Relaxed structures from a DFT study of these cases:
- a C vacancy with N in place of Si beside it near the interface of SiO2 on the polar faces of 4H-SiC
- a C vacancy near the interface of SiO2 on the polar faces of 4H-SiC

They can include metastable forms and reference structures, such as a clean host or a free molecule. Learned potentials proposed many of the starting structures, and made any amorphous part.

A periodic cell (C90H8O63Si120, charge -1, net moment 1 μB), relaxed in r2SCAN:
281
Lattice="11.0972 0 0 -0.4268 11.089 0 -0.8096 0.6209 25.9901" pbc="T T T"
C 4.058 4.636 0.494
C 4.928 1.635 0.633
C 3.168 7.626 0.616
C 10.849 0.109 0.748
C 7.958 1.04 0.721
C 1.883 2.381 0.743
C 0.97 5.301 0.716
C 6.156 6.864 0.686
C 8.274 9.027 0.688
C 2.315 10.559 0.743
C 10.011 3.051 0.769
C 7.031 3.891 0.76
C 9.181 6.068 0.8
C 0.181 8.288 0.789
C 5.301 9.816 0.769
Si 3.622 2.898 1.225
Si 2.752 5.854 1.163
Si 6.594 2.175 1.334
Si 5.737 5.131 1.284
Si 7.852 7.322 1.343
Si 4.876 8.086 1.324
Si 1.893 8.818 1.334
Si 7.031 10.32 1.261
Si 1.457 0.66 1.368
Si 0.604 3.578 1.372
Si 8.736 4.319 1.376
Si -0.227 6.585 1.425
Si 9.981 9.498 1.368
Si 4.031 11.042 1.351
Si 9.632 1.363 1.481
C 3.618 2.899 3.146
C 2.75 5.845 3.112
C 1.467 0.667 3.244
C 6.595 2.153 3.216
C 0.618 3.608 3.246
C 8.737 4.36 3.243
C 5.728 5.115 3.179
C 7.874 7.321 3.222
C 4.877 8.073 3.203
C 1.903 8.805 3.218
C 9.998 9.521 3.247
C 7.033 10.312 3.177
C 4.033 11.036 3.225
C 9.604 1.385 3.311
C -0.222 6.573 3.276
Si 6.169 0.43 3.849
Si 3.183 1.179 3.846
Si 5.309 3.389 3.828
Si 2.339 4.127 3.812
Si 7.438 5.595 3.846
Si 4.448 6.343 3.818
Si 1.497 7.072 3.846
Si 6.589 8.572 3.831
Si 0.211 1.895 3.911
Si 8.305 2.635 3.87
Si 10.447 4.844 3.882
Si 9.581 7.804 3.883
Si 3.605 9.307 3.857
Si 0.618 10.026 3.874
Si 8.724 10.751 3.89
C 6.169 0.422 5.734
C 3.182 1.174 5.741
C 8.311 2.638 5.736
C 5.314 3.387 5.719
C 2.344 4.128 5.715
C 7.443 5.598 5.733
C 4.454 6.348 5.72
C 1.495 7.073 5.74
C 6.587 8.568 5.728
C 3.605 9.305 5.744
C 0.203 1.897 5.781
C 10.449 4.851 5.756
C 9.584 7.807 5.763
C 0.62 10.029 5.766
C 8.721 10.757 5.769
Si 6.597 2.149 6.346
Si 1.483 0.669 6.401
Si 9.58 1.4 6.378
Si 3.617 2.892 6.377
Si 0.646 3.627 6.377
Si 8.735 4.363 6.36
Si 5.728 5.114 6.356
Si 2.765 5.84 6.383
Si -0.214 6.578 6.37
Si 7.862 7.329 6.362
Si 4.88 8.075 6.375
Si 1.909 8.799 6.389
Si 10.008 9.533 6.399
Si 7.008 10.284 6.393
Si 4.034 11.033 6.386
C 9.58 1.396 8.248
C 6.622 2.155 8.191
C 8.746 4.368 8.232
C 5.725 5.119 8.233
C -0.209 6.582 8.244
C 7.856 7.338 8.236
C 1.478 0.667 8.286
C 3.617 2.887 8.254
C 0.655 3.622 8.253
C 2.766 5.835 8.282
C 4.88 8.079 8.272
C 1.905 8.796 8.277
C 10.003 9.537 8.28
C 7 10.292 8.282
C 4.026 11.028 8.264
Si 10.047 3.109 8.848
Si 7.007 3.874 8.814
Si 9.163 6.121 8.827
Si 7.865 0.938 8.9
Si 4.944 1.677 8.938
Si 1.934 2.392 8.929
Si 4.04 4.58 8.93
Si 1.059 5.34 8.913
Si 6.152 6.84 8.893
Si 3.185 7.561 8.924
Si 0.194 8.302 8.905
Si 8.28 9.057 8.905
Si 5.282 9.819 8.937
Si 2.333 10.526 8.922
Si -0.669 11.27 8.909
C 10.059 3.096 10.709
C 7.006 3.899 10.66
C 9.155 6.13 10.677
C 7.819 0.956 10.81
C 1.936 2.371 10.829
C 4.057 4.499 10.833
C 1.052 5.327 10.822
C 6.135 6.858 10.792
C 3.181 7.535 10.831
C 0.168 8.285 10.796
C 8.254 9.062 10.8
C 5.233 9.89 10.847
C 2.261 10.487 10.807
C -0.711 11.275 10.801
Si 8.741 4.362 11.103
Si 1.437 0.661 11.417
Si 9.545 1.439 11.449
Si 6.504 2.239 11.39
Si 5.755 5.09 11.389
Si -0.264 6.551 11.402
Si 7.859 7.308 11.391
Si 1.875 8.771 11.431
Si 9.983 9.541 11.399
Si 6.967 10.318 11.441
Si 0.632 3.598 11.459
Si 2.779 5.774 11.462
Si 4.862 8.107 11.476
Si 3.719 2.629 11.574
Si 3.853 11.133 11.58
C 8.728 4.332 12.828
C 1.459 0.663 13.285
C 5.804 5.071 13.279
C -0.299 6.522 13.307
C 7.884 7.269 13.291
C 1.857 8.776 13.311
C 9.993 9.551 13.271
C 6.995 10.282 13.334
C 9.562 1.447 13.425
C 6.596 2.17 13.384
C 0.558 3.61 13.417
C 2.774 5.833 13.369
C 4.898 8.048 13.421
C 3.57 2.901 13.55
C 3.982 10.943 13.494
Si 7.624 5.431 13.802
Si 8.329 2.867 13.876
Si 10.185 4.778 13.857
Si 4.541 6.286 13.927
Si 1.41 7.048 13.904
Si 9.58 7.806 13.854
Si 0.596 10.03 13.898
Si 8.705 10.775 13.93
Si 6.142 0.425 13.975
Si 3.146 1.134 14.018
Si 0.203 1.861 13.996
Si 5.333 3.4 13.983
Si 6.641 8.526 13.967
Si 2.242 4.17 14.061
Si 3.534 9.196 14.066
C 8.711 4.405 15.153
H 1.257 7.11 15.353
O 9.52 7.943 15.49
O 6.064 0.441 15.599
O 5.538 3.629 15.62
O 4.763 6.156 15.567
O 6.969 8.566 15.606
O 0.634 10.19 15.553
O 8.716 10.521 15.569
O 2.912 1.01 15.651
O 0.381 1.639 15.668
O 1.948 4.482 15.68
O 3.289 8.899 15.683
Si 8.469 9.009 16.132
Si 1.481 0.526 16.242
H 8.688 4.448 16.239
Si 5.169 4.91 16.532
H 10.367 1.742 17.082
Si 2.375 5.112 17.111
Si 3.052 8.221 17.141
Si 6.203 0.751 17.155
O 2.415 6.728 17.151
O 7.423 1.791 17.341
O 3.86 4.546 17.416
O 6.245 5.295 17.677
O 8.734 8.963 17.706
O 4.864 1.457 17.757
O 4.518 8.166 17.814
O 1.173 11.489 17.848
O 6.051 10.409 17.887
O 9.998 1.545 17.957
O 2.071 9.092 18.099
O 1.48 4.557 18.345
Si 8.588 2.161 18.391
O 8.701 3.783 18.533
Si 5.554 9.065 18.648
O 8.932 6.49 18.714
Si 8.37 7.997 18.943
Si 1.456 10.319 18.955
O 6.76 8.069 19.06
Si 4.54 2.213 19.155
O 2.975 2.585 19.306
Si 5.858 5.043 19.267
O 5.467 3.486 19.432
Si 8.68 5.085 19.495
Si 1.864 3.689 19.667
O 0.045 10.01 19.669
O 8.15 1.457 19.785
H 4.807 5.932 19.751
O 4.83 9.546 19.999
O 0.508 2.99 20.219
O 7.205 5.237 20.15
O 2.485 10.675 20.182
O 4.961 1.159 20.3
O 9.02 8.598 20.285
O 9.783 4.876 20.654
Si 4.039 10.764 20.68
Si 10.068 9.696 20.829
O 2.419 4.645 20.888
Si 8.653 1.173 21.286
Si -0.536 3.61 21.306
O 9.239 10.994 21.326
O 9.499 2.486 21.741
O 1.045 6.706 21.749
O -0.251 9.031 22.087
O 7.333 0.935 22.213
Si 1.639 5.254 22.178
O 4.501 10.669 22.233
O 0.392 4.232 22.505
Si 0.186 7.641 22.757
Si 5.609 11.524 23.069
O 9.958 6.795 23.193
O 2.522 5.521 23.507
O 5.213 1.577 23.83
O 1.137 7.918 24.043
O 8.829 4.461 24.087
O 4.094 3.704 24.21
O 9.769 2.035 24.309
O 5.075 5.992 24.298
O 3.931 8.182 24.257
O 6.672 8.249 24.264
O 2.382 10.116 24.321
O 8.701 10.38 24.319
O 6.152 10.653 24.303
O -0.004 11.235 24.319
O 2.615 1.583 24.353
Si 9.586 5.877 24.464
Si 3.673 5.181 24.603
Si 4.065 2.209 24.745
Si 5.317 7.514 24.811
Si 2.438 8.562 24.761
Si 7.312 9.672 24.829
Si 1.495 11.318 24.894
Si 9.63 11.626 24.878
Si 8.798 3.123 25.036
O 7.446 2.14 25.309
O -0.096 5.668 25.274
O 8.544 6.768 25.34
H 0.991 3.013 25.638
H 6.253 4.501 25.656
H -0.649 8.863 25.684
H 4.459 10.447 25.667

A periodic cell (C90H8O63Si120), relaxed in r2SCAN:
281
Lattice="11.0972 0 0 -0.4268 11.089 0 -0.8096 0.6209 25.9901" pbc="T T T"
C 4.061 4.614 0.503
C 4.93 1.615 0.64
C 3.169 7.601 0.619
C 7.96 1.02 0.728
C 0.97 5.28 0.722
C 6.158 6.839 0.691
C 8.273 9.005 0.69
C 2.315 10.538 0.748
C 10.848 0.09 0.753
C 1.885 2.361 0.754
C 10.014 3.03 0.78
C 7.033 3.867 0.771
C 9.181 6.044 0.81
C 0.178 8.265 0.792
C 5.303 9.793 0.771
Si 3.625 2.877 1.229
Si 2.753 5.83 1.166
Si 6.595 2.153 1.34
Si 5.739 5.107 1.289
Si 7.853 7.299 1.344
Si 4.878 8.061 1.32
Si 1.89 8.794 1.329
Si 7.032 10.299 1.261
Si 1.456 0.639 1.37
Si 0.605 3.557 1.38
Si 8.737 4.294 1.387
Si -0.228 6.562 1.43
Si 9.98 9.477 1.367
Si 4.032 11.02 1.35
Si 9.631 1.344 1.489
C 2.749 5.816 3.122
C 6.593 2.128 3.228
C 3.619 2.875 3.158
C 5.73 5.086 3.191
C 7.875 7.295 3.228
C 4.88 8.043 3.202
C 1.898 8.778 3.216
C 7.034 10.288 3.182
C 4.032 11.01 3.229
C 1.464 0.646 3.252
C 9.599 1.367 3.326
C 0.618 3.586 3.261
C 8.734 4.332 3.262
C -0.225 6.546 3.285
C 9.997 9.498 3.25
Si 6.17 0.405 3.849
Si 3.181 1.155 3.846
Si 5.309 3.361 3.84
Si 2.341 4.099 3.823
Si 4.449 6.314 3.816
Si 1.494 7.044 3.844
Si 6.591 8.548 3.828
Si 3.602 9.272 3.84
Si 0.206 1.873 3.919
Si 8.294 2.609 3.892
Si 10.444 4.819 3.894
Si 7.438 5.571 3.853
Si 9.581 7.782 3.884
Si 0.617 10.003 3.87
Si 8.725 10.73 3.892
C 6.166 0.392 5.74
C 3.18 1.146 5.748
C 5.312 3.355 5.745
C 2.347 4.093 5.742
C 7.443 5.574 5.748
C 4.455 6.311 5.721
C 1.491 7.04 5.74
C 6.59 8.544 5.729
C 3.601 9.257 5.722
C 0.193 1.876 5.797
C 8.287 2.608 5.778
C 10.442 4.822 5.777
C 9.585 7.787 5.768
C 0.621 10.007 5.767
C 8.724 10.736 5.775
Si 4.027 10.976 6.339
Si 1.477 0.65 6.399
Si 9.57 1.376 6.398
Si 6.572 2.109 6.387
Si 3.622 2.857 6.397
Si 0.643 3.603 6.394
Si 8.724 4.337 6.383
Si 5.731 5.085 6.365
Si 2.765 5.814 6.382
Si -0.218 6.554 6.373
Si 7.865 7.308 6.363
Si 4.883 8.036 6.353
Si 1.904 8.766 6.371
Si 10.01 9.514 6.397
Si 7.015 10.26 6.389
C 7.865 7.323 8.241
C 4.888 8.027 8.249
C 4.011 10.923 8.196
C 1.475 0.661 8.29
C 9.563 1.382 8.278
C 6.556 2.097 8.285
C 3.635 2.841 8.316
C 0.655 3.606 8.28
C 8.725 4.337 8.265
C 5.731 5.09 8.252
C 2.767 5.811 8.283
C -0.214 6.562 8.252
C 1.897 8.761 8.261
C 10.011 9.529 8.282
C 7.014 10.273 8.281
Si 9.161 6.102 8.837
Si 7.848 0.918 8.945
Si 4.852 1.488 8.934
Si 10.044 3.096 8.87
Si 6.981 3.834 8.861
Si 4.047 4.58 8.937
Si 1.059 5.332 8.92
Si 6.169 6.815 8.89
Si 3.19 7.545 8.91
Si 0.192 8.287 8.899
Si 8.296 9.045 8.905
Si 5.312 9.744 8.88
Si 2.311 10.487 8.873
Si -0.669 11.265 8.916
Si 1.941 2.385 8.955
C 10.081 3.108 10.736
C 6.99 3.89 10.715
C 9.169 6.138 10.688
C 4.065 4.659 10.844
C 1.066 5.356 10.832
C 6.179 6.865 10.79
C 3.196 7.585 10.818
C 0.196 8.313 10.791
C 8.298 9.082 10.802
C 5.319 9.79 10.784
C 2.311 10.534 10.76
C -0.68 11.309 10.811
C 7.779 0.986 10.865
C 2.03 2.416 10.869
Si 8.754 4.373 11.132
Si 4.034 11.058 11.289
Si 1.489 0.701 11.416
Si 5.788 5.145 11.419
Si -0.248 6.58 11.408
Si 7.893 7.332 11.397
Si 1.902 8.82 11.409
Si 10.018 9.57 11.404
Si 7.006 10.314 11.447
Si 9.554 1.463 11.483
Si 0.662 3.633 11.485
Si 2.77 5.87 11.473
Si 4.902 8.086 11.457
Si 6.499 2.311 11.599
Si 3.772 2.989 11.654
C 8.755 4.37 12.858
C 1.491 0.712 13.272
C 5.829 5.126 13.308
C -0.269 6.574 13.309
C 7.913 7.31 13.294
C 1.889 8.845 13.281
C 10.024 9.593 13.275
C 7.024 10.317 13.336
C 4.046 11.086 13.29
C 0.584 3.662 13.431
C 2.791 5.904 13.382
C 4.928 8.103 13.397
C 9.595 1.488 13.458
C 6.656 2.239 13.506
C 3.59 2.997 13.588
Si 7.658 5.483 13.827
Si 8.389 2.926 13.946
Si 10.219 4.837 13.872
Si 4.56 6.353 13.943
Si 1.434 7.126 13.905
Si 9.607 7.852 13.861
Si 0.625 10.083 13.892
Si 8.735 10.811 13.946
Si 6.176 0.473 13.969
Si 3.178 1.194 13.964
Si 0.243 1.908 14.004
Si 6.67 8.566 13.969
Si 3.57 9.282 13.989
Si 5.368 3.473 14.06
Si 2.245 4.253 14.099
C 8.764 4.473 15.184
H 1.266 7.228 15.348
O 9.543 7.98 15.494
O 0.664 10.237 15.542
O 5.999 0.415 15.584
O 2.986 0.997 15.593
O 4.788 6.246 15.576
O 6.988 8.591 15.605
O 3.347 9.019 15.619
O 8.731 10.549 15.578
O 0.462 1.697 15.663
O 5.552 3.723 15.681
O 1.943 4.569 15.703
Si 8.485 9.036 16.145
Si 1.546 0.565 16.227
H 8.755 4.531 16.27
Si 5.181 5.02 16.575
Si 6.209 0.762 17.137
H 10.406 1.798 17.105
Si 2.377 5.22 17.129
O 2.429 6.836 17.097
Si 3.095 8.32 17.085
O 7.44 1.798 17.285
O 3.861 4.661 17.434
O 6.252 5.403 17.716
O 8.743 8.979 17.713
O 1.638 0.465 17.833
O 4.879 1.47 17.751
O 4.558 8.223 17.755
O 6.1 10.436 17.872
O 10.003 1.568 17.953
O 2.128 9.188 18.05
Si 8.582 2.174 18.372
O 1.493 4.665 18.366
O 8.679 3.796 18.52
Si 5.577 9.102 18.635
O 8.926 6.497 18.701
Si 8.378 8.006 18.948
Si 1.478 10.374 18.942
Si 4.555 2.251 19.139
O 6.767 8.101 19.074
O 2.994 2.651 19.253
Si 5.872 5.086 19.301
O 5.496 3.518 19.385
Si 8.686 5.095 19.492
O 0.067 10.025 19.639
Si 1.885 3.743 19.658
O 8.139 1.461 19.761
H 4.815 5.95 19.818
O 4.818 9.596 19.958
O 0.534 3.02 20.189
O 7.225 5.255 20.177
O 2.486 10.725 20.182
O 4.955 1.211 20.303
O 9.052 8.595 20.278
O 9.803 4.883 20.633
Si 4.044 10.808 20.669
Si -1.002 9.705 20.81
O 2.444 4.661 20.901
Si 8.662 1.177 21.26
Si -0.518 3.615 21.284
O 9.253 11.001 21.292
O 9.517 2.487 21.707
O 1.047 6.706 21.754
O -0.232 9.036 22.072
O 7.351 0.938 22.204
Si 1.646 5.258 22.187
O 4.517 10.687 22.215
O 0.401 4.228 22.495
Si 0.185 7.644 22.755
Si 5.627 11.526 23.064
O 9.959 6.797 23.202
O 2.519 5.521 23.524
O 5.231 1.57 23.84
O 1.13 7.916 24.048
O 8.837 4.445 24.094
O 4.081 3.685 24.211
O 9.769 2.016 24.307
O 5.08 5.966 24.307
O 3.934 8.158 24.262
O 6.674 8.228 24.269
O 2.395 10.098 24.33
O 8.708 10.358 24.323
O 6.163 10.637 24.289
O -0.001 11.217 24.325
O 2.622 1.561 24.358
Si 9.59 5.866 24.466
Si 3.672 5.163 24.609
Si 4.07 2.192 24.746
Si 5.321 7.491 24.813
Si 2.44 8.542 24.761
Si 7.314 9.653 24.825
Si 1.499 11.298 24.896
Si 9.632 11.608 24.878
Si 8.803 3.106 25.04
O 7.452 2.12 25.32
O -0.095 5.651 25.281
O 8.543 6.744 25.351
H 0.993 2.996 25.648
H 6.258 4.478 25.666
H -0.656 8.835 25.687
H 4.462 10.426 25.668

A periodic cell (C90H8O63Si120), relaxed in r2SCAN:
281
Lattice="11.0972 0 0 -0.4268 11.089 0 -0.8096 0.6209 25.9901" pbc="T T T"
C 4.05 4.651 0.49
C 4.922 1.647 0.637
C 3.161 7.642 0.617
C 7.948 1.055 0.728
C 1.873 2.396 0.746
C 0.961 5.315 0.716
C 6.148 6.879 0.692
C 8.267 9.041 0.698
C 2.308 10.575 0.747
C 10.839 0.125 0.756
C 9.999 3.065 0.774
C 7.02 3.903 0.769
C 9.173 6.08 0.805
C 0.174 8.304 0.795
C 5.293 9.83 0.775
Si 3.614 2.913 1.219
Si 2.743 5.87 1.156
Si 6.584 2.188 1.339
Si 5.726 5.145 1.283
Si 7.843 7.335 1.345
Si 4.867 8.1 1.326
Si 1.887 8.834 1.333
Si 7.022 10.335 1.263
Si 1.448 0.676 1.368
Si 0.591 3.593 1.369
Si 8.724 4.331 1.381
Si -0.236 6.599 1.425
Si 9.973 9.513 1.371
Si 4.023 11.057 1.352
Si 9.62 1.379 1.487
C 3.605 2.916 3.148
C 2.738 5.864 3.109
C 1.455 0.684 3.248
C 6.581 2.165 3.227
C 0.6 3.624 3.246
C 5.716 5.128 3.184
C 7.864 7.333 3.228
C 4.867 8.089 3.212
C 1.896 8.823 3.224
C 7.022 10.326 3.186
C 4.024 11.051 3.232
C 9.588 1.402 3.323
C 8.72 4.369 3.255
C -0.233 6.587 3.279
C 9.989 9.535 3.252
Si 3.172 1.193 3.842
Si 5.298 3.403 3.828
Si 2.32 4.149 3.795
Si 7.426 5.608 3.847
Si 4.437 6.357 3.814
Si 1.484 7.092 3.842
Si 6.581 8.585 3.832
Si 6.159 0.444 3.856
Si 0.197 1.91 3.91
Si 8.283 2.646 3.887
Si 10.428 4.859 3.883
Si 9.57 7.819 3.882
Si 3.597 9.325 3.862
Si 0.608 10.041 3.872
Si 8.715 10.764 3.893
C 3.171 1.192 5.744
C 5.298 3.398 5.728
C 2.312 4.159 5.694
C 7.43 5.609 5.74
C 4.443 6.361 5.722
C 1.479 7.1 5.74
C 6.582 8.579 5.733
C 6.16 0.431 5.752
C 0.186 1.912 5.787
C 8.278 2.643 5.773
C 10.42 4.867 5.764
C 9.573 7.822 5.765
C 3.6 9.327 5.763
C 0.612 10.045 5.767
C 8.714 10.767 5.775
Si 3.58 2.929 6.331
Si 1.472 0.682 6.394
Si 9.565 1.407 6.386
Si 6.56 2.15 6.382
Si 0.619 3.65 6.363
Si 8.707 4.372 6.378
Si 5.72 5.125 6.354
Si 2.745 5.868 6.364
Si -0.229 6.595 6.369
Si 7.856 7.339 6.362
Si 4.877 8.085 6.371
Si 1.9 8.823 6.393
Si 10.003 9.545 6.396
Si 7.007 10.29 6.396
Si 4.029 11.057 6.397
C 3.543 2.961 8.189
C 0.613 3.651 8.241
C 5.722 5.122 8.239
C -0.223 6.598 8.249
C 7.86 7.338 8.241
C 1.474 0.683 8.284
C 9.561 1.398 8.261
C 6.545 2.135 8.28
C 8.706 4.361 8.263
C 2.741 5.878 8.262
C 4.886 8.085 8.269
C 1.909 8.829 8.29
C 10.011 9.545 8.281
C 7.013 10.287 8.29
C 4.033 11.067 8.312
Si 9.154 6.114 8.836
Si 7.854 0.921 8.927
Si 4.768 1.776 8.926
Si 1.876 2.425 8.88
Si 10.022 3.113 8.851
Si 6.965 3.847 8.866
Si 4.015 4.649 8.874
Si 1.044 5.362 8.901
Si 6.163 6.838 8.893
Si 3.188 7.59 8.915
Si 0.204 8.317 8.906
Si 8.301 9.048 8.909
Si 5.31 9.809 8.935
Si 2.35 10.558 8.938
Si -0.665 11.274 8.909
C 10.056 3.077 10.714
C 6.93 3.736 10.727
C 9.163 6.08 10.687
C 7.915 0.872 10.837
C 1.9 2.408 10.784
C 4.046 4.626 10.78
C 1.06 5.34 10.811
C 6.186 6.797 10.793
C 3.215 7.569 10.823
C 0.234 8.303 10.797
C 8.335 9.012 10.806
C 5.365 9.747 10.838
C 2.438 10.588 10.833
C -0.632 11.261 10.803
Si 8.711 4.299 11.122
Si 3.637 2.874 11.301
Si 1.514 0.679 11.411
Si 0.613 3.62 11.449
Si 5.777 5.053 11.399
Si 2.773 5.841 11.446
Si -0.243 6.555 11.399
Si 7.901 7.271 11.401
Si 1.954 8.823 11.435
Si 10.047 9.531 11.408
Si 9.617 1.407 11.466
Si 4.925 8.032 11.48
Si 7.07 10.234 11.459
Si 6.591 1.971 11.581
Si 4.211 11.011 11.608
C 8.753 4.307 12.846
C 1.51 0.665 13.267
C 5.837 5.048 13.282
C 2.811 5.835 13.348
C -0.262 6.518 13.3
C 7.926 7.245 13.3
C 1.909 8.778 13.308
C 10.049 9.541 13.28
C 9.617 1.43 13.444
C 3.646 2.862 13.356
C 0.593 3.606 13.401
C 4.945 8.023 13.426
C 7.054 10.248 13.35
C 6.673 2.132 13.483
C 4.057 10.925 13.498
Si 7.66 5.414 13.818
Si 8.396 2.857 13.928
Si 10.223 4.779 13.856
Si 4.579 6.266 13.936
Si 1.446 7.048 13.896
Si 9.623 7.797 13.863
Si 0.652 10.032 13.895
Si 6.206 0.381 14.036
Si 3.2 1.125 13.956
Si 0.257 1.856 13.999
Si 5.372 3.374 13.959
Si 2.293 4.158 13.998
Si 6.689 8.496 13.985
Si 8.763 10.754 13.951
Si 3.58 9.173 14.077
C 8.77 4.404 15.172
H 1.291 7.104 15.345
O 9.567 7.928 15.496
O 0.724 10.213 15.539
O 2.981 1.072 15.592
O 5.475 3.581 15.596
O 2.08 4.419 15.631
O 4.8 6.128 15.57
O 7.014 8.536 15.619
O 8.766 10.497 15.584
O 5.683 11.421 15.649
O 0.449 1.648 15.664
O 3.336 8.874 15.686
Si 1.57 0.55 16.228
Si 8.511 8.986 16.151
H 8.767 4.458 16.258
Si 5.193 4.872 16.533
H 10.412 1.711 17.101
Si 2.419 5.072 17.09
O 2.443 6.691 17.116
Si 3.081 8.189 17.147
Si 6.242 0.701 17.197
O 7.457 1.756 17.336
O 3.9 4.535 17.445
O 6.298 5.225 17.653
O 8.765 8.937 17.72
O 4.895 1.421 17.76
O 4.543 8.137 17.827
O 1.271 11.484 17.827
O 6.091 10.373 17.948
O 10.027 1.489 17.961
O 2.083 9.057 18.086
O 1.499 4.499 18.293
Si 8.624 2.13 18.391
O 8.757 3.752 18.507
O 8.972 6.459 18.701
Si 5.583 9.018 18.684
Si 1.49 10.299 18.944
Si 8.406 7.96 18.953
O 6.793 8.02 19.07
Si 4.571 2.176 19.163
O 3.011 2.566 19.31
Si 5.905 4.995 19.253
O 5.51 3.442 19.432
Si 8.726 5.05 19.479
Si 1.887 3.666 19.648
O 0.064 10.021 19.643
H 4.858 5.897 19.723
O 8.165 1.447 19.786
O 4.853 9.486 20.035
O 7.252 5.193 20.132
O 0.538 2.959 20.204
O 2.516 10.633 20.176
O 4.991 1.111 20.296
O 9.067 8.566 20.284
O 9.824 4.846 20.639
Si 4.065 10.722 20.692
O 2.422 4.654 20.85
Si -0.999 9.688 20.815
Si 8.669 1.156 21.287
Si -0.502 3.579 21.298
O 9.247 10.971 21.311
O 9.53 2.46 21.738
O 1.044 6.697 21.742
O -0.213 9.035 22.073
O 7.348 0.925 22.216
Si 1.652 5.248 22.157
O 4.517 10.651 22.247
O 0.424 4.208 22.494
Si 0.197 7.639 22.751
Si 5.617 11.526 23.073
O 9.96 6.807 23.193
O 2.54 5.518 23.484
O 5.21 1.581 23.819
O 1.145 7.912 24.042
O 8.82 4.475 24.09
O 4.114 3.715 24.221
O 9.752 2.048 24.316
O 5.078 6.008 24.304
O 3.931 8.2 24.263
O 6.672 8.264 24.273
O 2.37 10.128 24.322
O 8.703 10.389 24.329
O 6.155 10.673 24.324
O -0.011 11.259 24.325
O 2.615 1.599 24.357
Si 9.58 5.891 24.463
Si 3.677 5.191 24.595
Si 4.069 2.217 24.742
Si 5.315 7.531 24.814
Si 2.435 8.575 24.759
Si 7.311 9.684 24.837
Si 1.489 11.336 24.894
Si 9.622 11.642 24.883
Si 8.782 3.138 25.038
O 7.429 2.158 25.318
O -0.104 5.676 25.276
O 8.54 6.779 25.346
H 0.98 3.027 25.64
H 6.243 4.51 25.664
H -0.656 8.879 25.689
H 4.451 10.46 25.673
